Relaxed point defects in TiO2 (Pbca)

Each is one defect in a periodic cell, named by the atoms that it adds and removes. Nearby atoms may have rearranged, and its site needn't be the most stable one. Unless it was free, the lattice is the bulk crystal's, which may come from another functional.

One interstitial Si atom (O64SiTi32, charge +2), loosely relaxed in r2SCAN:
97
Lattice="0 9.1885 -5.4542 0 -9.1885 -5.4542 -10.2708 0 -5.4542" pbc="T T T"
O -8.715 0.061 -14.442
Ti -9.55 3.458 -13.208
Ti -8.457 -1.203 -13.132
O -10.12 -2.124 -13.023
O -7.935 2.466 -13.026
O -6.858 -0.073 -12.776
O -9.322 -0.141 -11.673
O -4.22 -0.054 -11.7
O -8.727 4.485 -11.747
O -8.721 -4.641 -11.623
Ti -5.685 -3.542 -11.586
O -7.465 -2.359 -11.486
Ti -5.881 -0.966 -11.458
O -5.367 2.477 -11.495
Ti -7.074 3.365 -11.472
Ti -9.658 -8.034 -10.385
Ti -8.48 5.76 -10.412
Si -8.404 -3.442 -10.315
O -9.921 -2.546 -10.341
Ti -9.592 1.164 -10.323
Ti -4.452 1.25 -10.324
O -7.942 2.131 -10.269
O -10.144 6.712 -10.314
O -7.97 -7.088 -10.246
O -6.83 -4.403 -10.2
Ti -3.197 -3.325 -10.225
O -4.958 -2.369 -10.208
O -2.795 2.168 -10.248
O -6.827 4.694 -10.158
O -1.011 0.095 -10.077
O -6.11 0.149 -10.003
O -9.248 -4.48 -9.093
O -4.298 -4.456 -8.964
O -8.689 0.1 -8.982
O -9.365 4.704 -8.986
O -4.225 4.715 -8.991
O -7.653 -2.526 -8.909
O -3.532 0.135 -8.941
Ti -5.901 5.794 -8.921
Ti -7.042 -8.007 -8.753
O -5.381 -7.05 -8.777
O -0.228 2.136 -8.791
O -5.366 2.153 -8.761
O -7.566 6.741 -8.841
Ti -0.699 -3.397 -8.695
O -2.386 -2.445 -8.734
Ti -7.065 1.179 -8.712
Ti -1.872 1.177 -8.686
Ti -5.872 -3.345 -8.584
Ti -8.458 -1.238 -7.66
Ti -4.471 3.396 -7.683
O -2.808 -6.705 -7.562
Ti -4.482 -5.764 -7.624
O -10.137 -2.115 -7.588
Ti -3.273 -1.103 -7.55
Ti -3.294 8.043 -7.645
O -4.971 -2.095 -7.528
O -8.011 2.448 -7.525
O -2.787 2.57 -7.51
Ti -9.616 3.503 -7.543
O -6.257 4.421 -7.503
O -5.08 6.996 -7.489
O -1.011 -4.67 -7.364
O -0.949 4.509 -7.412
O -6.156 -4.682 -7.349
O -6.825 -0.087 -7.342
O -1.623 -0.063 -7.322
O -3.563 -4.669 -6.258
O -9.39 -0.108 -6.271
O -4.235 -0.057 -6.251
O -3.949 4.732 -6.209
O -0.259 -6.72 -6.052
O -7.557 -2.151 -6.128
O -0.217 2.46 -6.068
Ti -1.929 -5.781 -5.986
O -2.375 -2.102 -6.029
Ti -5.906 -1.135 -6.008
O -5.383 2.486 -6.044
Ti -7.129 3.254 -6.022
Ti -1.777 3.351 -6.004
O -2.435 7.074 -6.049
Ti -0.757 7.993 -5.995
Ti -0.657 -1.235 -5.923
Ti -3.279 -3.393 -4.919
O -4.965 -2.43 -4.86
Ti -4.461 1.229 -4.88
O -2.773 2.139 -4.843
O -1.638 -4.47 -4.659
O -1.697 4.701 -4.678
O -6.126 0.107 -4.614
O -0.964 0.061 -4.605
O -3.578 0.098 -3.525
Ti -0.724 -3.396 -3.304
O -2.378 -2.456 -3.332
Ti -1.868 1.229 -3.264
O -0.237 2.142 -3.324
O -1.691 -0.098 -1.909

One interstitial Si atom (O64SiTi32, charge +4), loosely relaxed in r2SCAN:
97
Lattice="0 9.1885 -5.4542 0 -9.1885 -5.4542 -10.2708 0 -5.4542" pbc="T T T"
O -8.659 0.073 -14.428
Ti -8.408 -1.222 -13.073
O -10.078 -2.162 -12.992
O -7.896 2.453 -12.974
O -6.769 -0.099 -12.809
Ti -9.532 3.406 -12.85
O -9.304 -0.128 -11.711
O -4.19 -0.093 -11.729
O -8.628 4.535 -11.699
O -7.496 -2.168 -11.569
O -5.324 2.478 -11.522
O -8.972 -4.833 -11.381
Ti -5.805 -1.135 -11.436
Ti -6.965 3.428 -11.381
Ti -9.491 -8.197 -10.361
Ti -3.287 -3.403 -10.373
Ti -9.532 1.119 -10.366
Ti -4.441 1.219 -10.366
O -7.914 -7.062 -10.264
Ti -8.315 -3.242 -10.332
O -4.946 -2.459 -10.309
O -2.764 2.113 -10.342
O -7.9 2.151 -10.264
Ti -8.392 5.864 -10.339
O -10.09 6.725 -10.292
Si -10.096 -5.505 -10.204
O -10.057 -2.438 -10.227
O -6.771 -4.45 -10.132
O -6.082 0.107 -10.086
O -0.911 0.097 -10.072
O -6.737 4.718 -10.084
O -9.333 -4.568 -9.007
O -4.204 -4.492 -9.004
O -8.635 0.098 -9
O -3.481 0.131 -8.99
O -0.101 2.399 -9.031
O -9.288 4.713 -8.967
O -4.177 4.691 -8.996
O -5.348 -7.066 -8.815
O -7.525 -2.467 -8.779
O -2.389 -2.463 -8.807
O -5.321 2.133 -8.792
O -7.508 6.738 -8.803
Ti -7.003 -7.997 -8.672
Ti -5.805 -3.394 -8.721
Ti -0.732 -3.419 -8.731
Ti -6.997 1.243 -8.706
Ti -1.907 1.166 -8.724
Ti -5.844 5.763 -8.676
Ti -9.595 3.385 -7.754
Ti -4.542 -5.79 -7.709
O -2.833 -6.762 -7.645
O -4.947 -2.107 -7.594
Ti -8.387 -1.157 -7.637
Ti -3.266 -1.195 -7.636
O -2.749 2.492 -7.609
Ti -4.422 3.416 -7.645
O -4.946 7.069 -7.584
Ti -3.309 8.008 -7.639
O -0.979 -4.761 -7.45
O -10.081 -2.136 -7.532
O -7.89 2.529 -7.533
O -6.097 -4.689 -7.38
O -6.773 -0.073 -7.362
O -1.59 -0.08 -7.385
O -6.122 4.506 -7.354
O -0.934 4.513 -7.329
O -3.516 -4.701 -6.256
O -9.348 -0.102 -6.325
O -4.193 -0.088 -6.284
O -3.53 4.482 -6.261
Ti -2.079 -5.865 -6.21
O -7.521 -2.1 -6.068
O -2.378 -2.138 -6.077
O -0.203 2.413 -6.098
O -5.343 2.473 -6.053
O -2.395 7.049 -6.095
O -0.18 -6.678 -5.979
Ti -0.697 -1.247 -6.002
Ti -5.854 -1.14 -6.002
Ti -6.963 3.371 -5.952
Ti -1.902 3.424 -5.99
Ti -0.764 7.985 -5.989
Ti -3.348 -3.36 -4.915
O -4.923 -2.471 -4.873
Ti -4.425 1.161 -4.927
O -2.757 2.093 -4.874
O -1.283 -4.666 -4.736
O -0.935 0.071 -4.652
O -1.627 4.69 -4.652
O -6.095 0.09 -4.641
O -3.525 0.058 -3.57
O -2.387 -2.541 -3.381
Ti -1.862 1.101 -3.347
O -0.198 2.099 -3.335
Ti -0.721 -3.328 -3.159
O -1.634 -0.112 -1.927

One interstitial Si atom (O64SiTi32, charge +3, atomic moments summing to 0.9 μB), loosely relaxed in r2SCAN:
97
Lattice="0 9.1885 -5.4542 0 -9.1885 -5.4542 -10.2708 0 -5.4542" pbc="T T T"
O -8.708 0.064 -14.441
Ti -9.56 3.468 -13.214
Ti -8.453 -1.212 -13.137
O -10.114 -2.122 -13.017
O -7.936 2.457 -13.014
O -6.85 -0.081 -12.784
O -9.324 -0.131 -11.677
O -4.267 -0.079 -11.705
O -8.726 4.483 -11.747
O -8.712 -4.646 -11.625
Ti -5.57 -3.607 -11.583
O -7.467 -2.336 -11.491
O -5.368 2.476 -11.5
Ti -7.073 3.341 -11.47
Ti -5.944 -0.978 -11.425
Ti -9.668 -8.048 -10.382
Ti -8.487 5.762 -10.439
Si -8.382 -3.437 -10.333
O -9.911 -2.547 -10.345
Ti -9.606 1.173 -10.345
Ti -4.436 1.232 -10.334
O -7.949 2.135 -10.267
O -2.797 2.157 -10.257
O -10.14 6.714 -10.312
O -7.975 -7.071 -10.231
O -6.793 -4.387 -10.231
Ti -3.161 -3.297 -10.183
O -4.967 -2.377 -10.218
O -6.826 4.69 -10.155
O -1.007 0.096 -10.078
O -6.135 0.143 -10.017
O -9.234 -4.482 -9.095
O -4.296 -4.437 -8.957
O -8.694 0.102 -8.982
O -9.358 4.708 -8.98
O -4.23 4.702 -9.01
Ti -5.91 5.8 -8.958
O -7.647 -2.531 -8.915
O -3.536 0.131 -8.943
O -7.557 6.744 -8.852
O -5.383 -7.043 -8.781
O -5.373 2.138 -8.781
O -0.228 2.133 -8.784
Ti -7.045 -7.998 -8.736
Ti -0.678 -3.391 -8.692
O -2.373 -2.433 -8.712
Ti -7.087 1.184 -8.706
Ti -1.87 1.181 -8.678
Ti -5.876 -3.34 -8.557
Ti -8.465 -1.237 -7.673
Ti -4.476 3.375 -7.72
Ti -3.296 8.041 -7.652
O -2.809 -6.703 -7.562
Ti -4.477 -5.759 -7.626
O -10.14 -2.111 -7.589
Ti -9.63 3.504 -7.554
O -4.972 -2.089 -7.52
Ti -3.275 -1.088 -7.532
O -8 2.451 -7.523
O -2.789 2.561 -7.519
O -6.23 4.441 -7.49
O -5.08 6.947 -7.46
O -6.164 -4.687 -7.351
O -1.002 -4.671 -7.361
O -6.827 -0.087 -7.351
O -0.944 4.512 -7.421
O -1.625 -0.06 -7.317
O -3.563 -4.668 -6.26
O -9.387 -0.108 -6.272
O -4.244 -0.046 -6.248
O -3.886 4.696 -6.208
O -7.555 -2.154 -6.134
O -5.402 2.495 -6.054
O -0.243 2.474 -6.055
O -0.257 -6.72 -6.046
Ti -1.92 -5.788 -5.991
O -2.376 -2.094 -6.019
Ti -5.919 -1.113 -6
Ti -7.16 3.231 -6.006
Ti -1.807 3.376 -6.007
O -2.438 7.083 -6.034
Ti -0.756 7.991 -6.004
Ti -0.653 -1.234 -5.92
Ti -3.27 -3.402 -4.924
Ti -4.467 1.243 -4.878
O -4.968 -2.421 -4.844
O -2.783 2.148 -4.838
O -1.638 -4.469 -4.663
O -1.688 4.713 -4.663
O -6.139 0.118 -4.621
O -0.965 0.065 -4.603
O -3.591 0.097 -3.525
Ti -0.717 -3.393 -3.317
O -2.381 -2.461 -3.319
Ti -1.871 1.229 -3.268
O -0.24 2.141 -3.314
O -1.707 -0.103 -1.906
